Relaxed structures: Fm-3m LaH2(110) on P63/mmc GaSe(0001)

6 cells of LaH2(110) on 11 of GaSe(0001), with [1-1-1] along [5-4-10]; the film is strained by +2.9% and −3.5% in the plane and −0.2% along its normal. The learned potential PET-MAD placed the film on the substrate, for up to three pairs of terminations. DFT then relaxed up to 6 Å on each side of the interface, with the rest of the substrate held and the rest of the film rigid, and the same atoms of each slab alone.

The interface (66 Ga, 72 H, 36 La and 66 Se atoms), relaxed in r2SCAN+rVV10:
240
Lattice="-1.8787 9.7623 0 -13.1512 -3.2541 0 0 0 48" pbc="T T F"
Se -13.152 -1.081 7.194
Se -9.395 -1.081 7.194
Se -5.637 -1.081 7.194
Se -11.274 2.173 7.194
Se -7.516 2.173 7.194
Se -3.759 2.173 7.194
Se -13.152 5.427 7.194
Se -9.395 5.427 7.194
Se -5.637 5.427 7.194
Se -1.88 5.427 7.194
Se -3.759 8.681 7.194
Ga -11.275 -2.167 8.357
Ga -13.153 1.087 8.357
Ga -9.396 1.087 8.357
Ga -5.638 1.087 8.357
Ga -1.881 1.087 8.357
Ga -11.275 4.341 8.357
Ga -7.517 4.341 8.357
Ga -3.76 4.341 8.357
Ga -9.396 7.596 8.357
Ga -5.638 7.596 8.357
Ga -1.881 7.596 8.357
Ga -11.271 -2.17 10.798
Ga -13.15 1.085 10.798
Ga -9.393 1.085 10.798
Ga -5.635 1.085 10.798
Ga -1.878 1.085 10.798
Ga -11.271 4.339 10.798
Ga -7.514 4.339 10.798
Ga -3.756 4.339 10.798
Ga -9.393 7.593 10.798
Ga -5.635 7.593 10.798
Ga -1.878 7.593 10.798
Se -13.151 -1.085 11.959
Se -9.394 -1.085 11.959
Se -5.636 -1.085 11.959
Se -11.273 2.169 11.959
Se -7.515 2.169 11.959
Se -3.758 2.169 11.959
Se -13.151 5.424 11.959
Se -9.394 5.423 11.959
Se -5.636 5.423 11.959
Se -1.879 5.423 11.959
Se -3.758 8.678 11.959
Se -11.273 -2.169 15.219
Se -13.151 1.085 15.219
Se -9.394 1.085 15.219
Se -5.636 1.085 15.219
Se -1.879 1.085 15.219
Se -11.273 4.339 15.219
Se -7.515 4.339 15.219
Se -3.758 4.339 15.219
Se -9.394 7.593 15.219
Se -5.636 7.593 15.219
Se -1.879 7.593 15.219
Ga -13.151 -1.085 16.378
Ga -9.394 -1.085 16.378
Ga -5.636 -1.085 16.378
Ga -11.273 2.169 16.378
Ga -7.515 2.169 16.378
Ga -3.758 2.169 16.378
Ga -13.151 5.424 16.378
Ga -9.394 5.423 16.378
Ga -5.636 5.423 16.378
Ga -1.879 5.423 16.378
Ga -3.758 8.678 16.378
Ga -13.151 -1.085 18.811
Ga -9.394 -1.085 18.811
Ga -5.636 -1.085 18.811
Ga -11.273 2.169 18.811
Ga -7.515 2.169 18.811
Ga -3.758 2.169 18.811
Ga -13.151 5.424 18.811
Ga -9.394 5.423 18.811
Ga -5.636 5.423 18.811
Ga -1.879 5.423 18.811
Ga -3.758 8.678 18.811
Se -11.273 -2.169 19.971
Se -13.151 1.085 19.971
Se -9.394 1.085 19.971
Se -5.636 1.085 19.971
Se -1.879 1.085 19.971
Se -11.273 4.339 19.971
Se -7.515 4.339 19.971
Se -3.758 4.339 19.971
Se -9.394 7.593 19.971
Se -5.636 7.593 19.971
Se -1.879 7.593 19.971
Se -13.151 -1.085 23.231
Se -9.394 -1.085 23.231
Se -5.636 -1.085 23.231
Se -11.273 2.169 23.231
Se -7.515 2.169 23.231
Se -3.758 2.169 23.231
Se -13.151 5.424 23.231
Se -9.394 5.423 23.231
Se -5.636 5.423 23.231
Se -1.879 5.423 23.231
Se -3.758 8.678 23.231
Ga -11.262 -2.165 24.372
Ga -13.15 1.094 24.382
Ga -9.39 1.081 24.382
Ga -5.634 1.089 24.393
Ga -1.884 1.083 24.386
Ga -11.265 4.341 24.365
Ga -7.517 4.33 24.405
Ga -3.764 4.339 24.368
Ga -9.393 7.58 24.398
Ga -5.636 7.595 24.369
Ga -1.886 7.595 24.391
Ga -11.173 -2.15 26.8
Ga -9.357 1.017 26.812
Ga -13.157 1.138 26.825
Ga -1.907 1.099 26.824
Ga -5.593 1.162 26.838
Ga -11.163 4.292 26.78
Ga -3.72 4.36 26.794
Ga -9.385 7.533 26.847
Ga -5.583 7.632 26.797
Ga -1.95 7.63 26.833
Ga -7.456 4.322 26.852
Se -13.12 -1.077 27.918
Se -13.106 5.399 27.894
Se -5.635 -1.079 28.007
Se -11.216 2.143 28
Se -5.577 5.489 28.046
Se -1.88 5.459 28.035
Se -9.322 -1.116 28.086
Se -7.546 2.117 28.07
Se -3.726 2.255 28.073
Se -9.351 5.353 28.068
Se -3.787 8.73 28.085
La -7.057 0.309 30.786
La -9.861 3.078 30.812
La -3.322 4.543 30.791
La -6.117 7.313 30.769
H -11.291 -1.673 30.92
H -4.712 -0.101 30.933
H -9.385 0.73 30.919
H -12.209 3.415 30.931
H -0.98 4.206 30.945
H -3.792 6.891 30.919
H -8.457 7.721 30.938
H -1.895 9.296 30.916
La -0.492 1.875 30.968
H -2.797 2.256 31.026
H -5.616 5.011 31.049
H -10.39 5.369 31.018
La -12.696 5.752 30.968
H -7.574 2.604 31.067
H -7.938 -0.78 32.707
H -6.177 1.37 32.72
H -10.762 1.937 32.705
H -2.423 5.674 32.701
H -6.992 6.261 32.711
H -5.243 8.397 32.704
La -10.332 -0.489 32.774
H -12.722 -0.227 32.785
H -1.415 0.752 32.818
La -3.789 1.07 32.801
La -13.166 2.183 32.765
H -4.203 3.502 32.751
La -6.587 3.812 32.815
H -8.969 4.125 32.754
H -13.611 4.591 32.785
La -9.387 6.55 32.798
H -11.766 6.868 32.817
La -2.848 8.107 32.774
H -11.226 -1.615 34.779
H -4.676 -0.024 34.795
La -7.062 0.289 34.777
H -9.453 0.594 34.78
La -0.473 1.896 34.782
H -2.87 2.188 34.786
H -7.5 2.697 34.795
La -9.889 3.015 34.763
H -12.282 3.291 34.775
H -0.893 4.326 34.774
La -3.287 4.604 34.766
H -5.676 4.924 34.795
H -10.306 5.43 34.785
La -12.703 5.721 34.781
H -3.725 7.023 34.779
La -6.117 7.332 34.778
H -8.503 7.643 34.794
H -1.95 9.232 34.778
La -10.345 -0.529 36.749
La -3.769 1.097 36.749
La -13.163 2.182 36.749
La -6.588 3.809 36.749
La -9.406 6.521 36.749
La -2.83 8.148 36.749
H -7.948 -0.804 36.755
H -12.746 -0.256 36.753
H -1.372 0.823 36.755
H -6.171 1.371 36.753
H -10.766 1.908 36.755
H -4.19 3.535 36.755
H -8.989 4.083 36.753
H -13.584 4.62 36.755
H -2.413 5.71 36.753
H -7.008 6.247 36.755
H -11.807 6.794 36.753
H -5.231 8.422 36.753
H -11.267 -1.644 38.745
H -4.691 -0.017 38.745
H -9.432 0.593 38.743
H -2.856 2.22 38.743
H -7.509 2.694 38.745
H -12.25 3.305 38.743
H -0.933 4.321 38.745
H -5.674 4.932 38.743
H -10.327 5.406 38.745
H -3.752 7.033 38.745
H -8.492 7.644 38.743
H -1.917 9.271 38.743
La -7.06 0.284 38.785
La -0.484 1.912 38.785
La -9.878 2.996 38.785
La -3.302 4.623 38.785
La -12.696 5.708 38.785
La -6.12 7.335 38.785
La -10.343 -0.527 40.528
La -3.767 1.1 40.528
La -13.161 2.185 40.528
La -6.586 3.812 40.528
La -9.404 6.524 40.528
La -2.828 8.151 40.528
H -8.01 -0.904 40.769
H -12.682 -0.156 40.781
H -1.435 0.723 40.769
H -6.106 1.471 40.781
H -10.828 1.808 40.769
H -4.253 3.435 40.769
H -8.924 4.182 40.781
H -13.646 4.519 40.769
H -2.349 5.809 40.781
H -7.071 6.147 40.769
H -11.742 6.894 40.781
H -5.167 8.521 40.781

The strained slab of Fm-3m LaH2(110) alone (72 H and 36 La atoms), relaxed in r2SCAN+rVV10:
108
Lattice="-1.8787 9.7623 0 -13.1512 -3.2541 0 0 0 23.04" pbc="T T F"
H -11.281 -1.712 6.543
H -4.705 -0.086 6.543
H -9.41 0.64 6.539
H -2.834 2.267 6.54
H -7.523 2.626 6.543
H -12.228 3.352 6.54
H -0.948 4.253 6.543
H -5.653 4.978 6.54
H -10.341 5.338 6.543
H -3.766 6.965 6.543
H -8.47 7.69 6.54
H -1.895 9.317 6.539
La -7.058 0.278 6.715
La -0.482 1.905 6.714
La -9.876 2.99 6.714
La -3.3 4.617 6.715
La -12.694 5.702 6.714
La -6.118 7.329 6.715
H -7.962 -0.83 8.523
La -10.346 -0.535 8.511
H -12.73 -0.24 8.524
H -1.386 0.797 8.523
La -3.77 1.092 8.511
H -6.155 1.387 8.524
H -10.78 1.882 8.523
La -13.164 2.176 8.511
H -4.205 3.509 8.523
La -6.588 3.803 8.511
H -8.973 4.099 8.524
H -13.598 4.594 8.523
H -2.397 5.726 8.524
H -7.023 6.22 8.523
La -9.407 6.515 8.511
H -11.791 6.81 8.524
La -2.831 8.142 8.511
H -5.215 8.438 8.524
H -11.227 -1.63 10.528
H -4.652 -0.003 10.528
La -7.057 0.276 10.533
H -9.462 0.555 10.529
La -0.481 1.903 10.533
H -2.887 2.183 10.529
H -7.47 2.709 10.528
La -9.875 2.988 10.533
H -12.28 3.267 10.529
H -0.894 4.336 10.528
La -3.3 4.615 10.533
H -5.705 4.894 10.529
H -10.288 5.421 10.528
La -12.693 5.699 10.533
H -3.712 7.048 10.528
La -6.117 7.326 10.533
H -8.523 7.606 10.529
H -1.947 9.233 10.529
H -7.946 -0.814 12.513
La -10.343 -0.539 12.507
H -12.744 -0.266 12.511
H -1.37 0.813 12.513
La -3.767 1.087 12.507
H -6.169 1.361 12.511
H -10.764 1.898 12.513
La -13.161 2.172 12.507
H -4.188 3.525 12.513
La -6.585 3.799 12.507
H -8.987 4.073 12.511
H -13.582 4.61 12.513
H -2.411 5.7 12.511
H -7.006 6.237 12.513
La -9.403 6.511 12.507
H -11.805 6.784 12.511
La -2.828 8.138 12.507
H -5.229 8.412 12.511
H -11.264 -1.654 14.503
H -4.689 -0.027 14.503
La -7.057 0.274 14.543
H -9.43 0.583 14.501
La -0.482 1.901 14.543
H -2.854 2.21 14.501
H -7.507 2.684 14.503
La -9.876 2.986 14.543
H -12.248 3.295 14.501
H -0.931 4.311 14.503
La -3.3 4.613 14.543
H -5.672 4.922 14.501
H -10.325 5.396 14.503
La -12.694 5.698 14.543
H -3.749 7.023 14.503
La -6.118 7.325 14.543
H -8.49 7.633 14.501
H -1.915 9.261 14.501
La -10.341 -0.537 16.286
La -3.765 1.09 16.286
La -13.159 2.175 16.286
La -6.583 3.802 16.286
La -9.402 6.514 16.286
La -2.826 8.141 16.286
H -8.008 -0.914 16.526
H -12.68 -0.166 16.538
H -1.432 0.713 16.526
H -6.104 1.461 16.538
H -10.826 1.798 16.526
H -4.25 3.425 16.526
H -8.922 4.172 16.538
H -13.644 4.51 16.526
H -2.346 5.799 16.538
H -7.069 6.136 16.526
H -11.74 6.884 16.538
H -5.165 8.511 16.538
